Relaxed surfaces of InBiO4 (P21/c)

Miller indices refer to the conventional cell with roughly a = 5.9 Å, b = 4.9 Å, c = 5.9 Å, beta = 111.4°. A slab's termination, or an adsorbate's site, needn't be the most stable one. Unless it was free, the lattice is the bulk crystal's, which may come from another functional.

A (11-1) slab (6 Bi, 6 In and 24 O atoms), relaxed in r2SCAN with the first 12 atoms held:
36
Lattice="6.6377 0 0 3.2752 6.9619 0 0 0 23.679" pbc="T T F"
O 3.27 5.585 10.711
O 6.601 1.304 10.807
Bi 3.319 3.472 10.8
In 6.638 3.472 10.8
O 6.675 5.64 10.794
In 4.956 6.953 10.8
Bi 8.275 6.953 10.8
O 3.368 1.359 10.889
O 1.719 3.475 12.113
O 4.951 3.558 12.169
O 8.324 6.859 12.913
O 4.919 6.941 12.968
O 3.478 2.191 6.935
O 6.551 1.967 6.982
O 3.414 5.036 6.989
Bi 3.361 0.002 7.206
Bi 1.67 3.469 7.2
O 6.512 4.776 7.153
In 4.968 3.488 7.391
In 0.068 0.022 7.616
O 1.855 0.16 8.629
O 8.179 6.942 8.652
O 1.716 3.415 9.363
O 4.931 3.478 9.492
O 6.659 2.184 14.037
In 8.288 3.533 14.197
Bi 0.073 0.058 14.334
O 3.282 2.204 14.343
Bi 4.965 3.465 14.296
In 3.277 0.036 14.411
O 3.292 4.864 14.513
O 6.623 4.808 14.582
O 5.055 0.291 15.616
O 1.572 0.203 15.68
O 5.213 2.089 16.528
O 6.293 2.202 17.068

A (11-1) slab (6 Bi, 6 In and 24 O atoms), relaxed in r2SCAN:
36
Lattice="6.6377 0 0 3.2752 6.9619 0 0 0 24.1589" pbc="T T F"
O 1.706 3.272 7.234
O 4.912 3.55 7.315
O 6.668 5.681 8.316
O 6.596 1.279 8.41
O 3.276 5.647 8.355
Bi 3.277 3.467 8.494
In 6.66 3.478 8.486
O 3.371 1.296 8.573
Bi 8.282 6.939 8.659
In 4.95 6.953 8.669
O 1.722 3.563 9.929
O 4.953 3.543 9.977
O 8.32 6.848 10.705
O 4.924 6.926 10.763
O 6.641 2.056 11.959
O 3.39 2.127 12.063
In 1.681 3.463 12.079
Bi 5 3.463 12.079
O 6.61 4.8 12.096
Bi 3.319 6.944 12.079
In 6.638 6.944 12.079
O 3.36 4.871 12.2
O 5.077 0.001 13.396
O 1.681 0.079 13.454
O 1.641 3.364 14.23
O 5.047 3.384 14.182
Bi 4.994 6.949 15.5
In 8.326 6.936 15.49
O 6.63 5.631 15.586
In 3.34 3.448 15.673
Bi 6.723 3.459 15.665
O 3.404 5.647 15.749
O 3.332 1.246 15.843
O 6.725 1.28 15.804
O 5.088 3.376 16.844
O 8.294 3.655 16.925

A (010) slab (6 Bi, 6 In and 24 O atoms), relaxed in r2SCAN with the first 12 atoms held:
36
Lattice="5.918 0 0 2.2445 5.5286 0 0 0 28.278" pbc="T T F"
O 6.86 4.708 12.147
O 2.81 1.861 12.244
O 3.932 4.625 12.644
O 5.737 1.943 12.741
In 0 0 13.673
Bi 4.081 2.764 13.673
O 2.425 3.585 14.605
O 4.23 0.903 14.703
O 5.352 3.668 15.102
O 1.303 0.821 15.2
Bi 2.959 0 16.131
In 1.122 2.764 16.131
O 6.898 3.183 6.883
O 6.689 4.368 7.11
O 3.808 4.49 7.635
O 5.611 1.867 7.725
In 2.293 5.497 8.742
Bi 4.084 2.837 8.769
O 4.133 0.844 9.621
O 2.329 3.517 9.678
O 5.332 3.642 10.201
O 1.26 0.794 10.295
Bi 2.958 0.004 11.212
In 7.028 2.751 11.245
O 6.904 4.757 17.006
O 2.952 1.902 17.069
O 4.058 4.673 17.648
O 6.191 2.064 17.997
In 0.062 0.043 18.391
Bi 3.913 2.747 18.77
O 2.277 3.871 19.544
In 6.767 2.506 20.109
O 2.444 1.175 20.215
O 5.317 0.917 20.319
O 5.595 3.899 21.048
Bi 3.736 0.312 21.56

A (10-1) slab (6 Bi, 6 In and 24 O atoms), relaxed in r2SCAN with the first 12 atoms held:
36
Lattice="4.9166 0 0 0 6.6377 0 0 0 28.3415" pbc="T T F"
In 0 3.275 12.159
Bi 0 6.594 12.159
O 0.932 1.557 13.084
O 1.029 4.962 13.065
O 3.39 3.312 13.698
O 3.488 6.545 13.718
In 2.458 1.594 14.624
Bi 2.458 4.913 14.624
O 1.429 3.28 15.529
O 1.526 6.513 15.549
O 3.985 1.631 16.163
O 3.887 4.864 16.182
Bi 4.664 3.346 6.97
O 0.889 1.693 7.445
O 1.124 4.731 7.657
In 0.306 6.527 8.2
O 3.232 6.415 8.429
O 3.669 3.375 8.757
Bi 2.457 1.75 9.66
In 2.511 4.921 9.723
O 1.1 6.496 10.258
O 1.438 3.378 10.605
O 3.899 1.565 11.25
O 3.871 5.015 11.328
Bi 0.007 3.232 17.07
In 4.905 6.58 17.11
O 0.904 4.867 17.972
O 1.047 1.648 18.062
O 3.525 3.253 18.613
O 3.379 6.529 18.746
In 2.344 4.875 19.458
Bi 2.539 1.656 19.649
O 1.189 0 20.395
O 1.815 3.303 20.667
O 4.352 1.337 21.139
O 0.009 0.175 21.289

A (11-2) slab (20 Bi, 20 In and 80 O atoms), relaxed in r2SCAN with the first 42 atoms held:
120
Lattice="8.2603 0 0 -0.5891 15.3764 0 0 0 27.1248" pbc="T T F"
O 3.486 5.938 11.238
O 3.192 13.626 11.238
Bi 2.891 0.108 11.717
In 2.744 3.952 11.717
Bi 2.597 7.796 11.717
In 2.449 11.64 11.717
O 2.002 1.966 12.195
O 1.707 9.655 12.195
O 4.732 0.858 12.296
O 4.437 8.546 12.296
O 6.222 5.564 12.401
O 5.928 13.252 12.401
O 0.808 4.335 12.602
O 0.514 12.023 12.602
Bi 0.077 2.436 12.983
In -0.07 6.28 12.983
Bi -0.218 10.124 12.983
In -0.365 13.969 12.983
O 7.606 0.537 13.364
O 7.311 8.226 13.364
O 1.898 6.996 13.565
O 1.603 14.685 13.565
O 3.682 4.015 13.67
O 3.388 11.703 13.67
O 6.413 2.906 13.771
O 6.118 10.594 13.771
In 5.67 0.92 14.25
Bi 5.523 4.764 14.25
In 5.376 8.608 14.25
Bi 5.229 12.452 14.25
O 4.633 6.622 14.728
O 4.339 14.311 14.728
O 7.364 5.514 14.829
O 7.069 13.202 14.829
O 0.888 2.532 14.934
O 0.594 10.22 14.934
O 3.735 1.303 15.135
O 3.44 8.991 15.135
In 2.856 3.248 15.516
Bi 2.709 7.092 15.516
In 2.562 10.936 15.516
Bi 2.414 14.781 15.516
O 7.302 12.699 6.741
O 7.37 13.916 6.899
O 2.036 3.34 7.06
O 0.652 3.737 7.17
O 0.623 11.626 7.372
Bi 2.725 0.965 7.918
Bi 2.466 8.456 7.925
O 1.596 6.576 8.1
O 1.34 14.394 8.143
In 2.743 4.838 8.364
In 2.287 12.593 8.355
O 4.556 5.656 8.496
O 4.23 13.063 8.47
O 6.305 2.334 8.598
O 0.529 8.897 8.569
O 6.093 10.03 8.583
O 0.797 1.243 8.663
Bi 8.108 3.11 9.094
Bi -0.383 10.811 9.088
In -0.502 14.705 9.245
In -0.169 7.023 9.299
O 7.308 5.064 9.481
O 7.078 12.705 9.638
O 3.557 0.937 9.84
O 1.707 3.843 9.833
O 3.294 8.55 9.814
O 1.524 11.363 9.825
O 5.818 15.052 9.989
O 6.187 7.414 10.069
Bi 5.404 5.497 10.382
Bi 5.1 13.127 10.368
In 5.56 1.637 10.461
In 5.306 9.337 10.47
O 4.616 3.589 10.711
O 4.371 11.232 10.824
O 7.52 2.377 11.029
O 7.285 10.024 11.014
O 0.792 7.005 11.133
O 0.488 14.696 11.118
O 2.015 5.18 15.926
O 1.708 12.888 15.928
O 6.577 1.069 16.099
O 4.816 3.961 16.132
O 4.497 11.669 16.116
O 6.267 8.651 16.18
O 0.5 15.246 16.243
O 0.822 7.535 16.318
Bi 0.186 1.695 16.804
Bi -0.151 9.382 16.801
In 0.139 5.565 16.891
In -0.232 13.287 16.876
O 2.027 2.541 17.343
O 7.597 3.599 17.337
O 1.702 10.251 17.347
O 7.228 11.312 17.279
O 3.624 7.242 17.415
O 3.279 14.92 17.583
O 6.487 5.907 17.841
In 5.858 0.243 17.87
O 6.036 13.629 17.903
Bi 5.64 4.047 18.005
Bi 5.3 11.713 17.998
In 5.675 7.862 18.181
O 7.778 0.844 18.512
O 5.089 2.124 18.606
O 7.602 8.597 18.585
O 4.818 9.785 18.572
O 0.64 13.445 18.744
O 1.194 5.569 18.855
O 3.829 4.436 19.048
In 3.04 2.478 19.137
In 2.788 10.053 19.094
O 3.551 12.043 19.121
Bi 2.835 6.614 19.239
Bi 2.313 14.252 19.455
O 4.68 7.016 19.902
O 2.08 8.401 19.965
O 2.469 0.864 20.097
